Relaxed structures: amorphous SiO2/HfO2 with an oxide layer of 75% Ho and 25% W

Each slab has the added oxide between SiO2 below and HfO2 above. Learned potentials melted, quenched and relaxed it. DFT then relaxed only its middle, for up to 12 steps.

A slab (Hf24Ho6O111Si24W2), relaxed in r2SCAN:
167
Lattice="10.5 0 0 0 10.5 0 0 0 30" pbc="T T F"
O 3.78 10.468 5.44
O 1.109 0.936 5.519
O 9.047 0.356 5.73
O 6.567 9.819 5.699
O 8.426 7.992 5.857
Si 2.573 0.771 6.2
Si 8.095 9.594 6.231
Si 10.237 1.318 6.354
O 10.096 2.97 6.364
O 6.473 6.124 6.356
Si 5.128 10.182 6.364
O 3.135 2.263 6.538
O 8.878 5.301 6.603
Si 7.968 6.648 6.713
O 5.051 3.951 6.884
O 5.435 1.147 7.046
O 4.681 8.892 7.25
Si 4.541 2.48 7.335
Si 9.962 4.317 7.327
Si 5.628 5.337 7.507
O 0.673 5.413 7.606
O 2.347 10.496 7.636
O 8.275 9.634 7.844
O 10.433 0.871 7.909
O 2.32 7.533 8.025
O 4.578 6.407 8.114
O 7.896 7.128 8.282
Si 3.906 7.888 8.263
Si 0.96 6.769 8.5
O 10.276 7.886 8.488
Si 1.273 0.52 8.74
O 6.603 4.826 8.705
O 9.624 3.639 8.773
Si 8.754 8.41 8.796
O 4.354 2.448 8.941
O 1.828 1.986 9.284
O 4.114 8.431 9.742
Si 3.266 1.968 9.981
O 1.053 10.143 10.048
O 1.219 6.334 10.059
O 6.064 10.314 10.089
Si 6.267 4.75 10.253
O 8.44 8.873 10.3
O 3.563 0.423 10.392
Si 9.753 3.676 10.431
O 4.662 4.798 10.411
Si 4.684 9.7 10.533
O 6.816 3.364 10.816
O 0.79 3.909 10.88
O 6.789 6.104 11.011
Ho 7.074 1.335 11.136
O 9.039 4.965 11.13
O 9.3 2.263 11.236
Si 1.323 5.367 11.341
O 3.386 2.721 11.395
Si 3.986 4.191 11.722
Si 8.233 8.916 11.905
O 2.78 5.188 12.015
Si 8.064 5.951 11.989
Ho 2.036 10.249 11.989
O 4.32 9.288 12.064
O 8.724 7.407 12.328
O 8.878 10.451 12.251
O 0.92 8.499 12.419
Si 9.698 1.365 12.642
O 0.575 5.935 12.652
O 6.837 9.068 12.684
O 5.771 1.044 12.759
O 0.731 1.17 12.852
O 5.006 4.069 12.956
O 7.477 5.264 13.344
W 5.337 9.993 13.671
W 1.002 7.382 13.802
O 8.874 2.028 13.902
Si 6.135 4.617 13.996
O 3.632 10.433 14.149
O 2.708 6.952 14.27
O 10.038 6.924 14.732
O 6.692 3.266 14.782
O 5.266 8.5 14.883
O 5.322 5.529 15.004
O 1.15 8.958 14.989
O 6.356 0.215 15.111
Si 8.263 2.867 15.183
O 9.125 4.116 15.62
O 1.439 4.956 15.743
Hf 3.376 5.383 15.656
Ho 3.235 8.928 15.896
Ho 7.107 8.73 16.151
Ho 5.37 1.811 16.311
Hf 10.211 5.661 16.395
O 7.846 2.022 16.559
O 3.854 3.562 16.594
O 8.639 7.232 16.717
O 8.802 10.156 16.701
Hf 0.143 8.982 16.823
O 4.177 0.127 16.892
O 3.522 6.86 16.883
O 0.85 7.216 17.178
O 1.746 9.837 17.526
Si 8.507 0.958 17.684
O 6.893 8.473 18.206
O 9.884 1.475 18.329
O 9.667 5.474 18.446
O 4.889 1.956 18.476
Hf 3.523 3.522 18.624
O 4.725 5.233 18.634
O 9.782 8.796 18.725
Hf 3.325 0.191 18.751
O 7.327 0.828 18.813
Hf 8.522 7.238 18.75
O 3.878 8.683 18.809
Hf 3.266 6.757 18.924
O 2.207 2.029 18.995
O 2.08 4.906 19.003
Hf 0.44 1.583 20.026
O 7.089 3.54 20.029
O 7.087 6.701 20.049
Ho 5.713 8.618 20.002
Hf 6.083 1.852 20.104
Hf 0.393 5.346 20.055
O 1.674 7.151 20.081
Hf 5.937 5.123 20.235
Hf 0.563 8.842 20.247
O 1.82 10.367 20.174
O 4.761 0.139 20.44
O 4.503 3.427 20.581
O 10.284 3.466 20.553
O 4.487 6.847 20.62
O 9.711 7.001 20.618
O 9.807 0.012 20.71
O 0.5 1.727 22.266
O 5.753 1.728 22.272
O 0.503 5.223 22.264
O 5.752 5.229 22.272
O 0.502 8.725 22.266
O 5.755 8.724 22.27
O 3.227 1.73 22.468
O 8.473 1.728 22.46
O 3.226 5.231 22.466
O 8.475 5.231 22.459
O 3.225 8.732 22.468
O 8.477 8.728 22.46
Hf 9.59 3.479 22.746
Hf 9.591 6.979 22.747
Hf 9.59 10.48 22.748
Hf 4.341 3.482 22.757
Hf 4.339 6.982 22.758
Hf 4.341 10.48 22.759
Hf 1.754 1.729 23.852
Hf 7.007 1.727 23.854
Hf 1.753 5.227 23.852
Hf 7.009 5.229 23.853
Hf 1.752 8.728 23.854
Hf 7.009 8.726 23.854
O 0.46 3.48 24.22
O 5.714 3.482 24.229
O 0.46 6.979 24.221
O 5.713 6.984 24.228
O 0.461 10.479 24.221
O 5.715 10.478 24.229
O 2.902 3.479 24.28
O 8.154 3.479 24.272
O 2.899 6.979 24.281
O 8.157 6.977 24.277
O 2.901 10.48 24.283
O 8.156 10.478 24.275

A slab (Hf24Ho6O111Si24W2), relaxed in r2SCAN:
167
Lattice="10.5 0 0 0 10.5 0 0 0 30" pbc="T T F"
O 0.8 4.905 5.503
O 2.121 7.28 5.487
O 0.813 2.128 5.848
O 3.674 9.359 5.792
O 4.831 1.484 5.896
O 10.127 7.461 5.858
O 3.021 3.514 5.963
Si 0.868 6.426 6.07
O 6.137 9.443 6.127
Si 1.425 3.586 6.251
O 0.05 10.174 6.261
Si 4.831 10.38 6.37
Si 3.241 7.932 6.458
O 5.405 4.219 6.636
O 4.287 6.705 6.643
Si 4.372 2.923 6.652
Si 9.913 8.779 6.811
O 6.742 6.724 6.879
Si 0.687 0.964 6.998
O 8.355 8.876 7.041
Si 6.857 8.357 7.123
Si 5.452 5.758 7.25
O 2.126 0.716 7.74
O 1.055 6.288 7.689
O 1.073 3.748 7.826
O 2.691 8.242 7.976
O 4.603 10.493 7.963
O 10.264 1.556 8.222
O 4.023 2.496 8.195
O 0.096 8.623 8.273
Si 3.498 0.993 8.593
Si 1.317 7.613 8.579
O 6.269 8.581 8.609
O 5.309 5.519 8.856
Si 0.381 2.865 8.981
O 9.597 3.854 9.17
O 1.226 7.241 10.14
Si 6.066 9.161 10.084
O 6.285 0.273 10.232
O 3.331 0.651 10.155
O 7.452 4.814 10.176
Si 5.871 5.055 10.279
O 8.007 2.211 10.352
Si 8.577 3.715 10.375
O 0.984 2.713 10.489
O 4.533 8.855 10.539
O 5.042 3.714 10.643
O 7.221 8.509 11.018
Si 7.169 1.174 11.242
Si 3.436 9.877 11.182
Si 0.836 8.156 11.433
O 9.849 8.758 11.402
O 1.925 9.344 11.377
O 5.765 6.057 11.559
O 9.441 3.917 11.752
Si 0.455 3.363 11.915
Si 8.376 9.074 12.024
O 8.177 0.216 12.083
Si 4.899 2.957 12.067
O 6.228 2.046 12.23
O 3.386 6.35 12.287
O 3.55 2.212 12.381
O 1.47 4.577 12.369
O 3.973 10.06 12.697
Si 4.814 5.829 12.849
O 0.973 7.209 12.758
Si 2.002 6 13.046
O 0.552 2.387 13.201
O 4.788 4.198 13.196
O 8.181 8.47 13.472
Ho 2.591 3.152 14.018
Si 3.848 0.099 14.201
O 5.235 6.488 14.247
O 5.288 0.857 14.468
O 2.405 5.569 14.535
O 2.576 0.993 14.635
O 7.684 2.069 14.73
O 8.367 5.638 14.91
Ho 7.052 7.485 14.899
Ho 9.898 1.694 14.96
O 3.765 9.442 15.341
O 10.211 10.083 15.38
O 10.373 3.837 15.618
W 6.612 1.074 15.738
O 6.854 9.711 15.879
O 3.101 3.656 16.11
W 9.538 5.339 16.202
O 0.278 6.615 16.189
Ho 3.924 5.798 16.348
Ho 1.764 10.094 16.355
O 0.865 1.617 16.643
O 5.765 7.159 16.823
O 8.338 7.572 16.765
O 8.284 1.021 16.941
O 5.515 1.927 16.862
Hf 9.089 9.441 16.864
O 2.841 7.628 17.064
Hf 1.599 3.32 17.289
Ho 4.685 8.957 17.29
O 8.429 4.997 17.656
O 0.415 8.855 17.711
O 0.334 4.814 17.973
Hf 1.255 6.842 18.111
Hf 7.185 6.562 18.216
O 3.155 10.485 18.197
O 2.737 5.313 18.264
O 5.785 5.141 18.363
O 5.986 10.461 18.476
O 2.615 2.631 18.82
O 9.076 10 18.802
Hf 4.572 1.565 18.886
Hf 8.186 1.377 19.017
O 6.526 2.47 19.186
O 9.821 6.896 19.25
O 9.43 2.817 19.411
O 4.452 8.426 19.522
O 7.301 7.952 19.599
Hf 9.695 4.767 19.767
O 1.575 7.929 19.841
Hf 10.155 8.828 20.006
Hf 2.787 9.522 20.039
Hf 6.038 4.227 20.093
Hf 2.881 4.334 20.074
Hf 6.138 9.388 20.165
O 4.429 2.976 20.33
O 7.812 5.291 20.409
O 0.938 10.359 20.506
O 4.403 0.319 20.573
O 1.017 5.131 20.554
O 4.424 5.475 20.622
O 7.681 0.303 20.655
O 2.672 4.205 22.206
O 6.169 4.206 22.208
O 9.671 4.201 22.21
O 9.67 9.45 22.221
O 2.671 9.453 22.222
O 6.169 9.454 22.222
O 2.671 1.479 22.41
O 6.174 1.479 22.412
O 9.671 1.473 22.414
O 2.671 6.731 22.407
O 6.176 6.731 22.412
O 9.673 6.729 22.408
Hf 0.923 0.364 22.706
Hf 4.421 0.366 22.706
Hf 7.92 0.364 22.707
Hf 0.921 5.616 22.692
Hf 4.422 5.619 22.692
Hf 7.924 5.616 22.695
Hf 2.673 2.955 23.791
Hf 6.172 2.954 23.793
Hf 9.672 2.95 23.794
Hf 2.672 8.197 23.801
Hf 6.174 8.2 23.803
Hf 9.673 8.197 23.801
O 0.922 1.806 24.224
O 4.422 1.808 24.222
O 7.922 1.805 24.227
O 0.924 4.245 24.163
O 4.418 4.247 24.163
O 7.918 4.243 24.165
O 0.921 7.051 24.223
O 4.422 7.052 24.221
O 7.927 7.05 24.226
O 0.922 9.492 24.177
O 4.42 9.492 24.177
O 7.917 9.491 24.179

A slab (Hf24Ho6O111Si24W2), relaxed in r2SCAN:
167
Lattice="10.5 0 0 0 10.5 0 0 0 29" pbc="T T F"
O 8.537 1.519 5.015
O 7.318 6.586 5.117
O 7.627 9.33 5.051
O 9.685 7.836 5.247
O 8.149 4.062 5.29
O 0.241 3.421 5.358
O 1.026 5.926 5.521
Si 7.677 0.293 5.746
Si 9.214 2.897 5.674
O 5.529 4.662 5.662
Si 8.112 7.9 5.681
O 2.837 4.144 5.909
Si 7.079 5.138 5.852
Si 0.442 7.311 6.1
O 6.146 0.677 6.179
Si 1.261 4.443 6.159
O 1.574 8.473 6.366
Si 4.309 4.074 6.588
O 4.557 2.524 6.9
O 8.451 0.153 7.164
O 9.367 2.627 7.272
O 7.882 7.853 7.302
O 7.405 5.312 7.443
Si 5.653 1.527 7.499
O 10.353 6.924 7.551
O 3.285 7.091 7.663
Si 2.449 8.462 7.749
O 0.984 4.418 7.779
Si 8.473 1.536 8.032
O 4.376 4.827 8.022
O 7.002 2.208 8.102
O 3.362 9.729 8.097
Si 7.291 6.694 8.291
O 5.745 7.101 8.44
Si 4.351 6.326 8.598
O 5.198 0.729 8.795
O 1.492 8.264 9.026
Si 0.144 7.368 9.129
Si 0.848 4.496 9.371
Si 3.975 10.426 9.4
O 8.829 1.407 9.612
O 7.913 6.361 9.736
O 0.285 5.929 9.832
O 10.411 3.341 9.947
O 2.861 0.884 10.053
O 2.237 4.264 10.075
O 4.023 6.207 10.175
O 9.782 8.283 10.171
Si 9.166 2.638 10.616
O 4.53 9.451 10.595
O 4.514 3.578 10.811
O 8.013 3.834 10.794
Si 3.47 4.768 10.947
Si 7.877 5.527 11.152
O 0.893 10.068 11.178
Si 2.083 0.585 11.432
Si 10.49 8.784 11.585
O 6.396 5.505 11.804
Ho 6.109 3.048 11.909
O 5.75 0.964 11.992
O 1.436 1.914 12.014
O 9.296 2.031 12.123
Si 4.846 10.174 12.076
O 8.917 6.043 12.207
O 0.942 7.698 12.27
O 3.298 5.422 12.388
Ho 4.871 6.909 12.366
O 3.251 0.105 12.528
O 9.364 9.228 12.711
O 0.242 4.198 12.881
O 5.404 9.043 13.058
W 0.227 2.54 13.341
Ho 10.497 6.332 13.557
O 5.613 3.235 13.975
Si 9.718 9.508 14.302
O 0.535 10.461 14.339
O 1.825 2.56 14.39
O 4.639 6.635 14.489
Ho 2.665 0.478 14.813
O 9.881 2.438 14.96
O 9.803 8.012 15.057
O 3.564 9.049 15.106
O 8.477 10.123 15.19
O 1.981 6.839 15.333
Si 3.51 7.468 15.305
Ho 6.183 9.973 15.347
O 4.695 1.258 15.455
O 0.193 4.991 15.452
O 6.88 7.835 15.562
W 5.695 2.958 15.726
O 6.96 4.373 15.929
O 7.061 1.76 16.075
Hf 1.014 3.035 16.23
O 4.51 4.37 16.29
Hf 6.066 6.128 16.311
Si 1.128 5.894 16.397
O 2.324 1.513 16.731
O 4.088 7.179 16.784
Hf 8.541 8.22 16.819
O 2.018 4.667 17.058
Ho 8.696 0.975 17.291
O 7.143 9.689 17.374
O 7.75 6.553 17.576
O 0.351 6.665 17.571
O 10.366 2.453 17.759
O 9.846 9.616 17.787
O 5.151 2.651 17.922
O 4.532 9.771 18.135
Hf 3.872 4.47 18.304
O 5.411 6.001 18.293
Hf 3.614 1.134 18.381
Hf 3.782 7.847 18.644
O 2.684 2.99 18.998
O 7.431 1.124 19.127
O 1.988 8.411 19.085
O 2.847 6.026 19.171
O 1.949 0.627 19.317
Hf 6.364 9.832 19.375
Hf 0.895 6.335 19.542
Hf 0.467 9.685 19.489
Hf 0.812 2.533 19.589
Hf 6.399 2.831 19.644
O 7.547 4.433 19.588
Hf 6.901 6.351 19.59
O 7.572 8.256 19.586
O 0.155 4.482 19.946
O 4.952 1.023 20.031
O 10.086 0.968 20.092
O 4.884 4.229 20.07
O 10.214 7.865 20.113
O 5.099 7.982 20.07
O 0.952 2.697 21.707
O 6.2 2.702 21.686
O 0.951 6.202 21.71
O 6.198 6.206 21.689
O 0.952 9.704 21.709
O 6.197 9.713 21.685
O 3.671 2.704 21.89
O 8.925 2.699 21.895
O 3.668 6.206 21.887
O 8.925 6.203 21.897
O 3.668 9.705 21.888
O 8.924 9.702 21.892
Hf 4.787 0.955 22.169
Hf 10.043 0.951 22.189
Hf 4.786 4.455 22.17
Hf 10.04 4.45 22.192
Hf 4.785 7.957 22.168
Hf 10.041 7.953 22.192
Hf 2.207 2.701 23.289
Hf 7.448 2.7 23.275
Hf 2.207 6.203 23.29
Hf 7.448 6.204 23.276
Hf 2.207 9.703 23.29
Hf 7.448 9.704 23.274
O 6.155 0.96 23.646
O 6.154 4.457 23.643
O 6.155 7.962 23.639
O 8.598 0.95 23.708
O 0.911 0.955 23.666
O 3.356 0.952 23.707
O 0.91 4.452 23.666
O 3.354 4.455 23.704
O 8.594 4.45 23.707
O 0.911 7.954 23.666
O 3.355 7.953 23.706
O 8.595 7.954 23.709

A slab (Hf24Ho6O111Si24W2), relaxed in r2SCAN:
167
Lattice="10.5 0 0 0 10.5 0 0 0 30" pbc="T T F"
O 0.289 7.352 5.468
O 8.168 8.371 5.466
O 7.539 0.433 5.626
O 5.524 9.154 5.597
O 8.546 5.795 5.675
O 2.95 8.216 5.672
O 7.878 3.098 6.001
Si 9.219 7.242 6
Si 7.068 9.426 6.068
O 3.415 0.221 6.328
Si 4.06 9.236 6.327
O 9.895 1.526 6.395
O 10.325 4.081 6.373
Si 1.636 7.568 6.394
Si 8.265 1.59 6.503
O 1.94 2.366 6.521
Si 8.732 4.411 6.494
Si 0.412 2.685 6.937
O 2.099 6.208 7.167
Si 2.875 1.327 7.372
O 9.375 7.399 7.618
O 1.203 8.597 7.584
O 7.112 9.356 7.7
O 4.313 8.902 7.878
O 4.19 2.051 8.018
O 8.316 4.594 8.038
O 7.849 1.303 8.082
O 9.588 9.929 8.331
Si 10.303 8.498 8.381
O 1.874 0.763 8.562
O 0.317 2.795 8.566
O 5.764 4.244 8.567
O 3.12 4.274 8.592
Si 2.657 5.803 8.641
Si 8.041 10.284 8.667
Si 4.426 3.384 8.92
O 3.954 6.67 9.097
Si 7.245 4.419 9.245
Si 4.069 8.278 9.349
Si 0.896 1.635 9.538
O 1.463 5.794 9.724
O 0.125 8.241 9.957
O 2.712 8.708 10.135
O 7.474 5.735 10.199
O 7.499 10.19 10.169
O 7.459 3.194 10.331
O 5.31 8.707 10.28
O 10.336 0.872 10.418
O 4.572 3.037 10.469
O 1.919 2.394 10.556
Si 1.368 8.489 11.003
Si 6.177 9.828 11.051
Si 0.98 5.64 11.244
O 5.245 0.639 11.334
O 9.903 5.368 11.274
Si 8.351 5.759 11.574
Si 4.809 2.125 11.758
O 1.345 7.079 11.928
Si 7.512 3.071 11.967
Si 2.027 2.823 12.073
O 1.762 4.481 12.12
O 1.154 9.529 12.195
O 8.214 7.147 12.31
O 6.74 9.289 12.434
Ho 10.073 0.64 12.48
O 8.396 1.905 12.503
O 3.47 2.321 12.642
O 5.977 2.869 12.64
O 7.822 4.565 12.561
O 0.94 2.31 13.138
Si 7.866 8.446 13.236
O 3.597 8.335 13.275
O 9.268 9.239 13.37
Ho 0.736 8.21 14.073
Ho 1.118 4.176 14.528
O 0.151 6.117 14.528
O 5.285 10.288 14.523
O 3.272 4.869 14.566
O 7.239 8.04 14.634
W 3.894 9.055 14.808
Ho 5.697 3.993 14.929
O 2.529 10.218 14.952
O 9.764 3.341 15.514
O 7.222 2.204 15.592
O 7.175 5.577 15.566
O 4.791 2.141 15.7
O 4.744 7.492 15.741
O 2.316 7.904 15.762
O 0.034 9.501 15.774
W 5.825 0.733 16.136
Hf 3.178 6.039 16.127
O 7.381 10.228 16.103
Ho 9.353 5.575 16.242
Si 8.605 2.617 16.413
Hf 6.697 7.294 16.392
O 4.766 4.807 16.687
O 1.476 4.912 16.651
O 4.506 9.92 16.755
O 8.659 7.637 16.973
Hf 9.088 9.639 17.003
Ho 1.817 9.843 17.131
O 8.052 3.883 17.267
O 9.113 1.417 17.405
O 6.012 0.975 18.069
O 3.022 0.776 18.341
O 6.53 6.018 18.336
O 3.138 6.085 18.274
O 9.935 5.239 18.413
O 6.336 8.624 18.37
O 10.421 10.055 18.437
Hf 4.808 4.748 18.647
Hf 1.347 4.704 18.707
O 2.84 8.722 18.69
Hf 4.621 9.859 18.83
Hf 8.142 4.598 19.136
O 0.859 2.784 19.196
O 3.236 3.652 19.23
O 6.185 3.576 19.443
Hf 9.963 1.252 19.597
Hf 6.682 1.724 19.947
Hf 2.695 1.847 19.915
O 8.539 2.815 19.868
Hf 6.416 7.318 19.948
Hf 3.059 7.247 19.994
O 8.18 0.408 20.338
O 1.506 5.919 20.32
O 4.769 5.992 20.338
O 4.744 0.844 20.363
O 4.737 8.505 20.357
O 1.193 0.63 20.496
O 8.01 6.087 20.455
O 2.979 1.891 22.084
O 6.476 1.888 22.083
O 9.979 1.886 22.083
O 2.972 7.139 22.079
O 6.479 7.137 22.081
O 9.981 7.136 22.081
O 2.977 4.613 22.274
O 6.479 4.611 22.274
O 9.978 4.608 22.27
O 2.979 9.865 22.275
O 6.478 9.861 22.273
O 9.979 9.861 22.272
Hf 1.229 0.481 22.566
Hf 4.729 0.482 22.567
Hf 8.229 0.479 22.565
Hf 1.227 5.731 22.563
Hf 4.728 5.729 22.562
Hf 8.23 5.728 22.563
Hf 2.978 3.145 23.667
Hf 6.478 3.143 23.666
Hf 9.978 3.144 23.665
Hf 2.977 8.393 23.663
Hf 6.478 8.394 23.662
Hf 9.978 8.393 23.663
O 1.228 1.853 24.038
O 4.729 1.854 24.039
O 8.228 1.852 24.035
O 1.228 7.102 24.036
O 4.724 7.104 24.03
O 8.23 7.102 24.033
O 1.226 4.295 24.092
O 4.727 4.295 24.092
O 8.23 4.294 24.093
O 1.227 9.544 24.093
O 4.729 9.544 24.092
O 8.227 9.543 24.092

A slab (Hf24Ho6O111Si24W2), relaxed in r2SCAN:
167
Lattice="10.5 0 0 0 10.5 0 0 0 29" pbc="T T F"
O 8.62 4.161 5.049
O 5.714 4.137 5.241
O 0.747 5.16 5.207
O 2.702 7.331 5.334
O 5.277 7.773 5.521
O 3.892 2.138 5.669
Si 7.195 4.681 5.719
O 7.341 6.293 5.658
O 3.81 9.864 5.846
Si 10.064 4.243 5.868
Si 2.022 5.938 5.924
O 3.202 4.806 5.957
Si 4.367 3.67 6.091
Si 3.845 8.242 6.088
O 0.061 2.708 6.218
O 7.486 8.92 6.307
Si 6.628 7.547 6.375
O 9.301 0.423 6.487
Si 3.911 0.792 6.627
Si 8.727 9.537 7.138
O 9.757 8.275 7.22
Si 9.943 1.676 7.342
O 7.202 4.192 7.257
O 9.688 4.899 7.32
O 1.394 6.51 7.306
O 2.667 0.768 7.637
O 5.21 1.019 7.623
O 4.679 3.568 7.681
O 3.847 7.892 7.692
O 6.277 7.185 7.941
Si 0.535 7.675 8.027
Si 8.517 4.153 8.177
O 8.979 2.593 8.293
O 1.433 8.998 8.27
O 0.371 0.977 8.473
Si 5.148 2.332 8.609
O 8.257 10.079 8.588
Si 1.675 0.043 8.674
Si 4.896 7.31 8.799
O 6.531 2.534 9.378
O 0.054 7.101 9.431
O 4.809 5.939 9.624
O 8.276 4.362 9.754
O 4.056 2.174 9.854
O 4.841 8.499 9.921
O 2.238 0.279 10.166
Si 8.198 10.399 10.173
Si 7.821 2.814 10.3
O 8.612 1.429 10.558
O 6.672 10.194 10.672
O 0.942 5.122 10.847
Si 2.891 1.607 10.89
Si 0.51 6.674 10.931
O 9.062 9.296 10.994
O 1.694 2.69 11.14
O 7.005 7.575 11.107
Si 5.863 8.864 11.096
Ho 5.964 5.395 11.29
O 1.626 7.561 11.625
O 7.329 3.434 11.711
O 9.546 6.783 11.718
Si 8.499 7.987 11.793
Si 1.285 4.018 11.992
O 3.445 1.152 12.337
O 5.191 9.045 12.525
O 4.728 6.252 12.674
O 10.345 3.985 12.819
O 2.52 4.489 12.904
Ho 3.228 7.913 12.957
Si 6.885 2.862 13.213
O 5.494 3.704 13.248
O 7 1.302 13.297
O 8.08 8.306 13.302
Si 9.483 4.338 14.14
Hf 4.041 4.927 14.081
O 2.462 9.678 14.075
O 1.828 2.228 14.171
O 8.02 3.524 14.202
Ho 6.496 9.963 14.211
W 3.044 0.85 14.257
O 8.879 5.814 14.533
O 4.783 0.785 14.639
O 3.051 6.636 14.7
Hf 9.056 7.864 15.098
O 8.587 9.888 15.178
O 5.52 7.887 15.333
O 0.406 7.602 15.405
O 10.223 3.851 15.468
O 5.573 4.929 15.83
O 3.186 4.079 15.857
O 2.73 1.091 16.152
Hf 1.308 2.781 16.164
O 0.069 1.241 16.373
Hf 1.935 6.753 16.407
Ho 7.732 4.692 16.452
O 6.465 9.947 16.599
Hf 8.772 0.74 16.673
O 7.854 7.379 16.666
Si 4.354 4.657 16.91
W 6.08 8.24 16.959
O 8.027 2.617 17.279
O 1.135 5.235 17.29
O 3.813 6.072 17.507
O 1.848 8.239 17.685
O 4.786 3.529 17.944
O 4.494 8.706 17.871
Ho 2.898 10.239 17.886
O 8.614 9.826 17.986
O 1.254 2.892 18.195
O 8.18 5.007 18.487
O 6.153 7.025 18.521
O 1.095 10.349 19.029
Hf 8.17 3.149 19.336
Hf 1.209 4.886 19.265
O 10.409 6.582 19.34
O 3.292 1.239 19.357
O 6.643 1.405 19.42
O 9.489 1.455 19.541
Ho 8.258 7.04 19.542
Hf 4.229 7.364 19.479
Hf 4.815 2.496 19.629
Hf 1.061 8.235 19.593
Hf 1.095 1.692 19.733
O 2.503 6.447 19.734
Hf 8.057 10.445 19.75
O 2.801 3.726 20.145
O 10.086 3.855 20.111
O 3.05 8.909 20.082
O 6.712 9 20.134
O 6.405 3.822 20.175
O 9.691 8.97 20.192
O 1.171 2.435 21.744
O 4.67 2.44 21.741
O 8.178 2.435 21.743
O 4.673 7.688 21.749
O 1.174 7.684 21.751
O 8.182 7.683 21.752
O 1.173 4.962 21.944
O 4.674 4.966 21.936
O 8.175 4.963 21.941
O 1.17 10.212 21.946
O 4.672 10.214 21.941
O 8.174 10.21 21.945
Hf 9.924 3.85 22.229
Hf 2.923 3.852 22.225
Hf 6.423 3.853 22.224
Hf 2.92 9.1 22.234
Hf 6.422 9.101 22.233
Hf 9.924 9.098 22.237
Hf 1.171 1.189 23.331
Hf 4.671 1.19 23.325
Hf 8.172 1.187 23.329
Hf 1.174 6.435 23.336
Hf 4.675 6.436 23.331
Hf 8.177 6.434 23.334
O 2.921 2.485 23.7
O 6.42 2.483 23.695
O 9.921 2.483 23.705
O 2.922 7.732 23.707
O 6.425 7.732 23.705
O 9.927 7.73 23.714
O 2.922 0.044 23.756
O 6.42 0.043 23.754
O 9.92 0.041 23.759
O 2.927 5.289 23.753
O 6.424 5.29 23.752
O 9.923 5.288 23.757
